Relaxed structures from a DFT study of the (111) twin boundary in monoclinic ZrO2

They can include metastable forms and reference structures, such as a clean host or a free molecule. Learned potentials proposed many of the starting structures, and made any amorphous part.

One form of the boundary (88 O and 44 Zr atoms), relaxed in r2SCAN:
132
Lattice="7.3387 0 0 -3.1086 6.7862 0 0.2626 3.8524 31.4953" pbc="T T T"
O -1.831 4.635 0.233
O 1.043 3.942 0.486
O 3.264 6.323 0.722
O 2.933 0.573 0.893
Zr 1.356 5.91 1.348
Zr -2.081 6.394 1.267
Zr -0.839 3.197 1.498
Zr 2.59 2.701 1.578
O 0.676 1.742 1.945
O 4.587 2.773 2.112
O -0.543 5.168 2.375
O 2.366 4.459 2.606
O 1.792 6.935 3.081
O 4.671 6.259 3.331
O 2.656 1.799 3.546
O -0.785 2.909 3.743
Zr 4.645 1.935 4.092
Zr 0.729 1.46 4.195
Zr 2.795 5.505 4.34
Zr -1.139 5.019 4.429
O 4.341 4.062 4.78
O 0.863 4.995 4.915
O 6.184 0.723 5.192
O -1.504 6.745 5.537
O 1.248 2.499 5.865
O 4.039 1.875 6.121
O -1.095 4.111 6.598
O 2.937 5.263 6.553
Zr 0.922 4.277 6.935
Zr 2.259 1.056 7.131
Zr 4.304 3.74 7.117
O 0.625 6.336 7.204
Zr 2.528 7.35 7.256
O 2.424 3.214 8.037
O 0.216 1.161 8.067
O 4.762 2.015 8.439
O 4.517 4.666 9.061
O 2.372 6.388 9.112
O -0.727 7.184 9.192
O 0.45 3.983 9.306
Zr 2.461 4.588 9.908
Zr -1.088 5.222 10.016
Zr 0.769 1.616 10.079
Zr 1.167 7.853 10.203
O 2.719 2.533 10.629
O 6.168 1.637 10.758
O 0.797 5.919 11.065
O -2.161 6.659 11.202
O 5.823 4.203 11.703
O 2.987 4.825 11.936
O 0.742 2.537 12.154
O 1.106 8.21 12.398
Zr 6.118 2.421 12.734
Zr 2.652 2.858 12.822
Zr 4.835 5.624 12.982
Zr 1.406 6.07 13.072
O 3.319 7.059 13.427
O -0.593 6.025 13.602
O 4.552 3.645 13.831
O 1.68 4.321 14.094
O 2.203 1.832 14.552
O 6.689 2.538 14.806
O 1.345 6.946 15.058
O 4.785 5.901 15.231
Zr -0.646 6.87 15.603
Zr 3.26 7.356 15.668
Zr 1.233 3.283 15.828
Zr 5.138 3.769 15.892
O -0.292 4.738 16.264
O 3.148 3.693 16.437
O -2.196 8.1 16.689
O 2.29 8.806 16.943
O 2.813 6.318 17.401
O -0.06 6.994 17.664
O 5.085 4.614 17.894
O 1.174 3.579 18.068
Zr 3.087 4.568 18.423
Zr -0.343 5.015 18.513
Zr 1.841 7.781 18.674
Zr -1.625 8.218 18.761
O 3.387 2.428 19.097
O 3.75 8.102 19.341
O 1.505 5.814 19.559
O -1.33 6.435 19.793
O 6.654 3.979 20.294
O 3.695 4.719 20.43
O -1.676 9.002 20.738
O 1.774 8.106 20.866
Zr 3.326 2.786 21.293
Zr 3.724 9.023 21.416
Zr 5.581 5.416 21.479
Zr 2.031 6.05 21.587
O 4.043 6.656 22.189
O 5.22 3.454 22.303
O 2.12 4.251 22.383
O -0.024 5.973 22.434
O -0.27 8.623 23.056
O 4.277 9.478 23.428
O 2.069 7.425 23.458
Zr 1.964 3.289 24.239
O 3.868 4.303 24.291
Zr 0.188 6.899 24.379
Zr 2.234 9.583 24.364
Zr 3.571 6.362 24.56
O 1.555 5.375 24.942
O 5.588 6.527 24.897
O 0.454 8.764 25.374
O 3.245 8.14 25.631
O 5.997 3.894 25.958
O -1.691 9.915 26.303
O 3.629 5.644 26.581
O 0.152 6.577 26.715
Zr 5.631 5.62 27.066
Zr 1.698 5.134 27.155
Zr 3.763 9.178 27.3
Zr -0.153 8.704 27.403
O 5.278 7.73 27.752
O 1.836 8.84 27.949
O -0.178 4.38 28.164
O 2.7 3.704 28.414
O 2.127 6.18 28.889
O 5.035 5.471 29.12
O -0.094 7.866 29.383
O 3.817 8.896 29.551
Zr 1.903 7.937 29.918
Zr 5.332 7.442 29.998
Zr 3.137 4.729 30.148
Zr 6.574 4.245 30.229
O 1.559 10.066 30.602
O 1.228 4.316 30.773
O 3.45 6.697 31.009
O 6.323 6.004 31.262

One form of the boundary (96 O and 48 Zr atoms), relaxed in r2SCAN:
144
Lattice="7.3387 0 0 -3.1086 6.7862 0 0.1655 0.0751 34.1053" pbc="T T T"
Zr 1.023 2.036 0.086
Zr 4.449 1.546 0.158
O 2.541 0.575 0.526
O 6.436 1.652 0.703
O 1.325 4.018 0.94
O 4.172 3.301 1.204
O 3.675 5.812 1.628
O -0.815 5.106 1.911
O 4.513 0.665 2.14
O 1.083 1.749 2.307
Zr 6.506 0.772 2.681
Zr 2.597 0.292 2.779
Zr 4.644 4.372 2.9
Zr 0.736 3.886 3.005
O -1.177 2.899 3.35
O 2.712 4.01 3.55
O -2.403 6.354 3.79
O 0.42 5.617 4.092
O 3.05 1.353 4.49
O 5.891 0.606 4.728
O 0.825 2.929 4.943
O 4.695 4.1 5.096
Zr 2.785 3.127 5.521
Zr -1.122 2.625 5.561
Zr 4.318 6.156 5.833
Zr 0.901 6.731 5.792
O 2.383 5.235 6.259
O -1.064 6.33 6.443
O 4.382 1.969 6.54
O -0.317 1.101 6.934
O -0.562 3.68 7.195
O 2.219 2.852 7.601
O 4.401 4.918 7.762
O 0.971 6.635 7.985
Zr -0.979 5.423 8.353
Zr 0.418 2.239 8.492
Zr 2.466 5.071 8.528
Zr 4.09 2.087 8.634
O 1.02 0.238 9.086
O 0.661 4.437 9.314
O 5.864 2.568 9.465
O 3.206 3.557 9.805
O 3.538 1.067 10.266
O 2.716 6.191 10.337
O 0.782 2.06 10.598
O -1.153 5.281 10.802
Zr -2.694 6.773 11.153
Zr 0.784 6.129 11.29
Zr 2.637 2.609 11.549
Zr -0.808 3.196 11.479
O 1.156 4.132 11.996
O 4.572 3.013 12.101
O 2.283 0.631 12.355
O 6.692 1.319 12.453
O 4.19 5.655 12.924
O 1.347 6.378 13.263
O -0.845 3.981 13.498
O 2.596 2.922 13.733
Zr 4.505 3.938 14.022
Zr 6.374 0.335 14.226
Zr 1.066 4.385 14.182
Zr 2.92 0.799 14.39
O 4.84 1.769 14.739
O 0.916 0.738 14.897
O 2.95 5.162 15.121
O 0.064 5.823 15.411
O 0.612 3.337 15.88
O 5.083 4.051 16.103
O 2.854 1.649 16.368
O 6.301 0.617 16.535
Zr 0.857 1.572 16.914
Zr 4.781 2.074 16.949
Zr -0.386 4.787 17.156
Zr 3.538 5.289 17.191
O -1.905 6.244 17.57
O 1.542 5.212 17.737
O -0.687 2.81 18.003
O 3.784 3.525 18.225
O 4.332 1.038 18.694
O 1.446 1.7 18.984
O 3.48 6.123 19.209
O -0.444 5.092 19.366
Zr 1.476 6.062 19.716
Zr 3.33 2.476 19.924
Zr -1.978 6.526 19.879
Zr -0.109 2.924 20.083
O 1.799 3.939 20.372
O 5.241 2.88 20.607
O 3.048 0.483 20.843
O 0.206 1.207 21.181
O -2.296 5.543 21.653
O 2.112 6.23 21.75
O -0.177 3.849 22.004
O 3.239 2.73 22.11
Zr 5.203 3.665 22.626
Zr 1.759 4.252 22.557
Zr 3.612 0.732 22.815
Zr 7.09 0.088 22.953
O 5.548 1.58 23.303
O 3.614 4.801 23.508
O 1.68 0.67 23.768
O 0.858 5.794 23.839
O 1.189 3.304 24.3
O -1.468 4.293 24.64
O 3.735 2.424 24.791
O 3.376 6.623 25.019
Zr 0.305 4.774 25.471
Zr 1.93 1.791 25.577
Zr 3.977 4.622 25.613
Zr 5.375 1.438 25.753
O 3.425 0.226 26.12
O -0.006 1.944 26.343
O 2.176 4.009 26.504
O 4.958 3.181 26.91
O 4.713 5.761 27.171
O 0.014 4.893 27.565
O 5.46 0.531 27.663
O 2.013 1.626 27.846
Zr 3.495 0.131 28.313
Zr 0.078 0.706 28.272
Zr 5.518 4.236 28.545
Zr 1.611 3.734 28.584
O -0.299 2.761 29.009
O 3.571 3.932 29.162
O -1.495 6.256 29.377
O 1.345 5.509 29.615
O 3.975 1.244 30.014
O 6.798 0.507 30.316
O 1.684 2.851 30.555
O 5.572 3.962 30.755
Zr 3.66 2.975 31.1
Zr -0.248 2.489 31.205
Zr 1.798 6.569 31.326
Zr -2.11 6.089 31.424
O 3.313 5.113 31.799
O -0.118 6.196 31.965
O 5.21 1.755 32.194
O 0.72 1.05 32.477
O 0.223 3.561 32.901
O 3.07 2.843 33.166
O -2.04 5.209 33.403
O 1.855 6.286 33.579
Zr -0.053 5.315 33.947
Zr 3.373 4.825 34.019

One form of the boundary (96 O and 48 Zr atoms), relaxed in r2SCAN:
144
Lattice="7.3387 0 0 -3.1086 6.7862 0 3.1334 -2.5081 34.2343" pbc="T T T"
O -1.935 4.582 0.309
O 1.054 3.96 0.488
O 3.243 6.457 0.772
O 2.918 0.551 0.903
Zr 1.358 5.905 1.343
Zr -2.078 6.374 1.268
Zr -0.831 3.163 1.507
Zr 2.593 2.704 1.575
O 0.725 1.737 1.919
O 4.618 2.601 2.076
O -0.512 5.105 2.368
O 2.49 4.5 2.536
O 4.696 0.031 3.185
O -2.593 6.296 3.356
O 2.621 1.996 3.627
O -0.746 2.842 3.735
Zr 4.659 1.889 4.079
Zr 0.798 1.406 4.238
Zr 2.812 5.465 4.336
Zr -1.02 4.996 4.465
O 4.405 4.056 4.727
O 6.21 0.659 5.043
O 1.024 4.757 5.056
O 1.878 -0.045 5.504
O 3.953 1.805 6.055
O 0.7 2.006 6.333
O -1.001 4.139 6.412
O 3.07 5.371 6.557
Zr 4.417 3.694 6.928
Zr 6.534 0.661 7.078
Zr 0.931 4.345 7.151
Zr 2.447 1.033 7.364
O 2.514 3.12 7.796
O 0.425 6.152 7.918
O 5.493 1.987 8.051
O 0.673 0.297 8.374
O 4.964 4.397 8.764
O 0.296 3.46 9.124
O 2.481 5.321 9.254
O 3.207 1.466 9.443
Zr 5.844 2.901 9.878
Zr 2.254 3.27 10.022
Zr 4.011 -0.355 10.134
Zr 4.309 5.938 10.101
O 5.965 0.772 10.499
O 2.041 -0.713 10.738
O 4.084 3.87 10.989
O 1.281 4.703 11.363
O 1.576 2.114 11.592
O 6.241 2.916 11.964
O 3.939 0.562 12.1
O 7.36 -0.579 12.29
Zr 1.977 0.378 12.68
Zr 5.879 0.905 12.764
Zr 0.742 3.611 12.958
Zr 4.656 4.085 13.045
O -0.785 5.081 13.418
O 2.691 3.9 13.606
O 0.435 1.582 13.8
O 4.953 2.331 14.071
O 5.404 -0.193 14.455
O 2.588 0.546 14.746
O 4.579 4.987 14.998
O 0.683 3.879 15.179
Zr 2.6 4.854 15.538
Zr -0.824 5.354 15.625
Zr 4.468 1.266 15.775
Zr 1.039 1.751 15.85
O 2.953 2.728 16.231
O 6.393 1.629 16.404
O 4.167 -0.711 16.63
O 1.33 0.006 16.912
O 6.034 4.272 17.323
O 3.197 4.989 17.604
O 0.971 2.649 17.831
O 4.41 1.551 18.004
Zr 6.325 2.527 18.384
Zr 2.895 3.012 18.46
Zr 8.188 -1.076 18.609
Zr 4.764 -0.576 18.697
O 6.681 0.399 19.055
O 2.784 -0.709 19.236
O 4.775 3.732 19.488
O 1.96 4.472 19.78
O 2.411 1.948 20.163
O 6.929 2.697 20.435
O 4.673 0.378 20.628
O 8.149 -0.803 20.816
Zr 2.707 0.194 21.189
Zr 6.621 0.667 21.276
Zr 1.485 3.373 21.47
Zr 5.386 3.9 21.554
O 0.003 4.858 21.944
O 3.424 3.716 22.134
O 1.122 1.362 22.27
O 5.788 2.164 22.642
O 6.082 -0.425 22.871
O 3.28 0.408 23.245
O 5.322 4.991 23.496
O 1.399 3.507 23.735
Zr 3.054 -1.66 24.133
Zr 3.352 4.633 24.1
Zr 5.11 1.008 24.212
Zr 1.52 1.377 24.356
O 4.157 2.812 24.791
O 4.883 -1.043 24.98
O 7.068 0.819 25.11
O 2.399 -0.118 25.47
O 6.69 3.982 25.861
O 1.871 2.291 26.183
O 6.938 -1.873 26.317
O 4.85 1.158 26.438
Zr 4.916 3.245 26.87
Zr 6.432 -0.067 27.083
Zr 0.83 3.617 27.156
Zr 2.947 0.584 27.307
O 4.294 -1.093 27.678
O 8.365 0.14 27.822
O 6.664 2.272 27.901
O 3.411 2.473 28.18
O 5.485 4.323 28.73
O 6.339 -0.479 29.179
O 1.154 3.619 29.191
O 2.958 0.222 29.507
Zr 8.384 -0.718 29.769
Zr 4.552 -1.187 29.898
Zr 6.565 2.872 29.996
Zr 2.705 2.389 30.156
O 8.11 1.436 30.5
O 4.743 2.282 30.608
O 9.956 -2.018 30.879
O 2.667 4.247 31.049
O 4.874 -0.222 31.699
O 7.875 -0.827 31.866
O 2.746 1.677 32.158
O 6.639 2.541 32.316
Zr 8.195 1.115 32.728
Zr 4.771 1.574 32.659
Zr 6.006 -1.627 32.891
Zr 9.441 -2.096 32.966
O 4.446 3.727 33.331
O 4.121 -2.179 33.462
O 6.31 0.318 33.746
O 9.298 -0.304 33.925
